Crystal record: KNaPtAs2 (Cmcm)

KNaPtAs2 was modelled from RbNaPdAs2 (Cmcm; itself a constructed crystal) by replacing Rb by K, then replacing Pd by Pt.

The geometry is from HSE06 (VASP, 450 eV cutoff) under symmetry constraints. Single-point runs followed with r2SCAN+rVV10 (VASP). Values from r2SCAN (VASP) and the machine-learned potential MACE-MPA-0 follow a separate relaxation.

Computing times, on virtual CPUs of a shared Intel Xeon server
Method | k-points | One run
HSE06 (VASP) | 3×3×3 | 6.1 min on 16 CPUs
r2SCAN (VASP) | 5×5×5 | 5.5 min on 1 CPU
r2SCAN+rVV10 (VASP) | 5×5×5 | 8.9 min on 1 CPU
MACE-MPA-0 | n/a | under 1 s on 1 CPU
One run is the wall time to compute the 10-atom cell from scratch, at fixed geometry with those k-points, plus any analysis of its bands, orbitals and charges, which differs between methods. Semilocal runs correct the energies, forces and stresses of HSE06 (VASP) for a coarse k-mesh, and a single run's time leaves them out.

Spin-orbit coupling is left out of the properties listed below, though the crystal holds Pt. The HSE06 k-mesh is coarse, which can put its gap about 0.05 eV off.

The crystal is orthorhombic, Cmcm (No. 63), with a = 6.482 Å, b = 12.534 Å, c = 6.173 Å. Its sites are Na 4c (0, 0.2013, 1/4); As 8g (0.314, 0.3765, 1/4); K 4c (0, 0.5991, 1/4); Pt 4a (0, 0, 0).

At 0 K, MACE-MPA-0 finds no imaginary vibration in a supercell of 80 atoms.

Band gap (eV): HSE06 gives 1.10, r2SCAN gives 0.44, r2SCAN+rVV10 gives 0.60
Formation energy (eV/atom): HSE06 gives −0.614, r2SCAN gives −0.615, MACE-MPA-0 gives −0.474
Volume per atom (Å³): HSE06 gives 25.08, r2SCAN gives 24.59, MACE-MPA-0 gives 25.58
Bulk modulus (GPa): MACE-MPA-0 gives 20

In HSE06 the conduction edge is mainly Pt p and Na s. PBEsol in the program Quantum ESPRESSO disagrees on the band gap, giving 0.00 eV.